Relaxed structures from a DFT study of NHNH adsorbed on Mo(321)

They can include metastable forms and reference structures, such as a clean host or a free molecule. Learned potentials proposed many of the starting structures, and made any amorphous part.

A slab (H2Mo66N2), relaxed in rev-vdW-DF2 with the first 30 atoms held:
70
Lattice="9.9571 0 0 -1.9914 11.1768 0 0 0 25" pbc="T T F"
Mo 0 0 6
Mo 7.966 1.863 6
Mo 5.974 3.726 6
Mo 3.983 5.588 6
Mo 1.991 7.451 6
Mo 0 9.314 6
Mo 2.987 0.532 6.841
Mo 0.996 2.395 6.841
Mo 8.961 4.258 6.841
Mo 6.97 6.121 6.841
Mo 4.978 7.983 6.841
Mo 2.987 9.846 6.841
Mo 5.974 1.065 7.683
Mo 3.983 2.927 7.683
Mo 1.991 4.79 7.683
Mo 0 6.653 7.683
Mo 7.966 8.516 7.683
Mo 5.974 10.379 7.683
Mo 8.961 1.597 8.525
Mo 6.97 3.46 8.525
Mo 4.978 5.322 8.525
Mo 2.987 7.185 8.525
Mo 0.996 9.048 8.525
Mo -0.996 10.911 8.525
Mo 3.983 0.266 9.366
Mo 1.991 2.129 9.366
Mo 0 3.992 9.366
Mo 7.966 5.854 9.366
Mo 5.974 7.717 9.366
Mo 3.983 9.58 9.366
Mo 6.993 0.792 10.214
Mo 4.998 2.654 10.218
Mo 3.006 4.513 10.22
Mo 1.013 6.37 10.226
Mo -0.973 8.246 10.213
Mo 6.992 10.112 10.215
Mo 0.038 1.32 11.074
Mo 7.997 3.16 11.051
Mo 6.009 5.031 11.071
Mo 4.016 6.888 11.069
Mo 2.027 8.753 11.07
Mo 0.042 10.619 11.061
Mo 3.036 1.844 11.895
Mo 1.014 3.724 11.935
Mo -0.99 5.567 11.889
Mo 7.006 7.45 11.893
Mo 5.015 9.291 11.899
Mo 3.034 11.156 11.905
Mo 8.01 0.532 12.777
Mo 6.011 2.388 12.771
Mo 4.014 4.239 12.778
Mo 2.021 6.093 12.78
Mo 0.03 7.952 12.767
Mo 7.994 9.835 12.765
Mo 6.945 4.845 13.445
Mo 1.009 1.073 13.48
Mo 4.949 6.689 13.484
Mo 2.956 8.524 13.477
Mo 0.974 10.401 13.48
Mo 8.979 2.898 13.561
Mo 3.969 1.567 14.23
Mo 7.964 7.183 14.24
Mo 5.945 9.028 14.214
Mo 3.97 10.881 14.211
Mo 1.985 3.374 14.274
Mo -0.129 5.388 14.33
N -0.637 3.684 15.549
N 0.711 4.02 15.834
H 8.694 3.814 16.352
H 0.841 4.372 16.791

A slab (H2Mo66N2), relaxed in rev-vdW-DF2 with the first 30 atoms held:
70
Lattice="9.9571 0 0 -1.9914 11.1768 0 0 0 25" pbc="T T F"
Mo 0 0 6
Mo 7.966 1.863 6
Mo 5.974 3.726 6
Mo 3.983 5.588 6
Mo 1.991 7.451 6
Mo 0 9.314 6
Mo 2.987 0.532 6.841
Mo 0.996 2.395 6.841
Mo 8.961 4.258 6.841
Mo 6.97 6.121 6.841
Mo 4.978 7.983 6.841
Mo 2.987 9.846 6.841
Mo 5.974 1.065 7.683
Mo 3.983 2.927 7.683
Mo 1.991 4.79 7.683
Mo 0 6.653 7.683
Mo 7.966 8.516 7.683
Mo 5.974 10.379 7.683
Mo 8.961 1.597 8.525
Mo 6.97 3.46 8.525
Mo 4.978 5.322 8.525
Mo 2.987 7.185 8.525
Mo 0.996 9.048 8.525
Mo -0.996 10.911 8.525
Mo 3.983 0.266 9.366
Mo 1.991 2.129 9.366
Mo 0 3.992 9.366
Mo 7.966 5.854 9.366
Mo 5.974 7.717 9.366
Mo 3.983 9.58 9.366
Mo 6.996 0.796 10.219
Mo 4.996 2.654 10.209
Mo 3 4.516 10.203
Mo 1.01 6.38 10.214
Mo -0.977 8.235 10.231
Mo 6.994 10.109 10.223
Mo 5.985 5.044 11.012
Mo 0.03 1.32 11.086
Mo 8.004 3.183 11.095
Mo 4.024 6.9 11.055
Mo 2.03 8.761 11.067
Mo 0.034 10.613 11.072
Mo 3.019 1.831 11.902
Mo 1.036 3.701 11.894
Mo -0.961 5.563 11.926
Mo 6.997 7.423 11.903
Mo 5.03 9.301 11.91
Mo 3.03 11.153 11.899
Mo 5.989 2.377 12.745
Mo 4.009 4.239 12.746
Mo 2.072 6.117 12.75
Mo 7.994 0.545 12.791
Mo 0.011 7.947 12.794
Mo 7.993 9.815 12.789
Mo 0.971 1.111 13.489
Mo 6.831 4.782 13.489
Mo 4.979 6.684 13.47
Mo 2.958 8.561 13.486
Mo 0.964 10.378 13.481
Mo 8.936 2.997 13.605
Mo 3.97 1.558 14.206
Mo 2.007 3.463 14.225
Mo 0.147 5.285 14.23
Mo 5.992 9.011 14.238
Mo 3.951 10.893 14.215
Mo 7.919 7.148 14.295
N 7.934 4.205 15.214
N 8.513 5.507 15.623
H 7.53 3.713 16.02
H 8.58 5.564 16.647

A slab (H2Mo66N2), relaxed in rev-vdW-DF2 with the first 30 atoms held:
70
Lattice="9.9571 0 0 -1.9914 11.1768 0 0 0 25" pbc="T T F"
Mo 0 0 6
Mo 7.966 1.863 6
Mo 5.974 3.726 6
Mo 3.983 5.588 6
Mo 1.991 7.451 6
Mo 0 9.314 6
Mo 2.987 0.532 6.841
Mo 0.996 2.395 6.841
Mo 8.961 4.258 6.841
Mo 6.97 6.121 6.841
Mo 4.978 7.983 6.841
Mo 2.987 9.846 6.841
Mo 5.974 1.065 7.683
Mo 3.983 2.927 7.683
Mo 1.991 4.79 7.683
Mo 0 6.653 7.683
Mo 7.966 8.516 7.683
Mo 5.974 10.379 7.683
Mo 8.961 1.597 8.525
Mo 6.97 3.46 8.525
Mo 4.978 5.322 8.525
Mo 2.987 7.185 8.525
Mo 0.996 9.048 8.525
Mo -0.996 10.911 8.525
Mo 3.983 0.266 9.366
Mo 1.991 2.129 9.366
Mo 0 3.992 9.366
Mo 7.966 5.854 9.366
Mo 5.974 7.717 9.366
Mo 3.983 9.58 9.366
Mo 6.996 0.789 10.208
Mo 4.998 2.656 10.226
Mo 3.005 4.515 10.217
Mo 1.02 6.376 10.217
Mo -0.975 8.237 10.21
Mo 6.994 10.106 10.215
Mo 0.034 1.321 11.079
Mo 7.999 3.17 11.075
Mo 6.008 5.041 11.056
Mo 4.026 6.886 11.072
Mo 2.031 8.757 11.063
Mo 0.04 10.621 11.066
Mo 3.026 1.834 11.894
Mo 1.047 3.725 11.927
Mo -0.962 5.55 11.913
Mo 7.008 7.43 11.896
Mo 5.021 9.283 11.898
Mo 3.029 11.145 11.901
Mo 5.983 2.368 12.722
Mo 7.992 0.501 12.776
Mo 4.023 4.244 12.78
Mo 2.027 6.127 12.784
Mo 0.043 7.967 12.751
Mo 8 9.838 12.77
Mo 0.993 1.074 13.49
Mo 4.97 6.67 13.504
Mo 2.957 8.539 13.478
Mo 0.974 10.385 13.485
Mo 8.949 2.871 13.587
Mo 6.971 4.87 13.555
Mo 3.986 1.563 14.208
Mo 2.046 3.427 14.199
Mo 7.959 7.218 14.231
Mo 5.959 9.016 14.222
Mo 3.961 10.872 14.219
Mo -0.093 5.355 14.261
N 7.654 3.6 15.156
N 8.987 3.865 15.543
H 7.189 2.883 15.729
H 9.285 3.28 16.334

A slab (H2Mo66N2), relaxed in rev-vdW-DF2 with the first 30 atoms held:
70
Lattice="9.9571 0 0 -1.9914 11.1768 0 0 0 25" pbc="T T F"
Mo 0 0 6
Mo 7.966 1.863 6
Mo 5.974 3.726 6
Mo 3.983 5.588 6
Mo 1.991 7.451 6
Mo 0 9.314 6
Mo 2.987 0.532 6.841
Mo 0.996 2.395 6.841
Mo 8.961 4.258 6.841
Mo 6.97 6.121 6.841
Mo 4.978 7.983 6.841
Mo 2.987 9.846 6.841
Mo 5.974 1.065 7.683
Mo 3.983 2.927 7.683
Mo 1.991 4.79 7.683
Mo 0 6.653 7.683
Mo 7.966 8.516 7.683
Mo 5.974 10.379 7.683
Mo 8.961 1.597 8.525
Mo 6.97 3.46 8.525
Mo 4.978 5.322 8.525
Mo 2.987 7.185 8.525
Mo 0.996 9.048 8.525
Mo -0.996 10.911 8.525
Mo 3.983 0.266 9.366
Mo 1.991 2.129 9.366
Mo 0 3.992 9.366
Mo 7.966 5.854 9.366
Mo 5.974 7.717 9.366
Mo 3.983 9.58 9.366
Mo 6.989 0.791 10.214
Mo 4.998 2.652 10.215
Mo 3.005 4.519 10.213
Mo 1.012 6.382 10.228
Mo -0.98 8.239 10.189
Mo 6.993 10.098 10.218
Mo 0.032 1.302 11.067
Mo 8.006 3.164 11.075
Mo 6.015 5.025 11.064
Mo 4.022 6.908 11.08
Mo 2.03 8.746 11.084
Mo 0.035 10.616 11.062
Mo 3.027 1.845 11.9
Mo 1.03 3.694 11.908
Mo -0.952 5.571 11.912
Mo 7.011 7.435 11.906
Mo 5.027 9.308 11.904
Mo 3.027 11.148 11.9
Mo 7.992 0.525 12.773
Mo 5.995 2.377 12.77
Mo 4.023 4.245 12.783
Mo 2.087 6.088 12.784
Mo 0.007 8.008 12.787
Mo 7.996 9.821 12.78
Mo 0.962 1.093 13.484
Mo 8.931 2.93 13.503
Mo 6.981 4.79 13.49
Mo 5.013 6.671 13.464
Mo 0.964 10.45 13.476
Mo 2.913 8.543 13.564
Mo 3.965 1.568 14.227
Mo 1.94 3.398 14.224
Mo 0.013 5.341 14.229
Mo 7.838 7.17 14.248
Mo 5.953 9.01 14.234
Mo 3.955 10.875 14.217
N 1.822 7.087 14.746
N 0.377 7.371 14.912
H 2.202 6.675 15.611
H 0.244 7.987 15.725
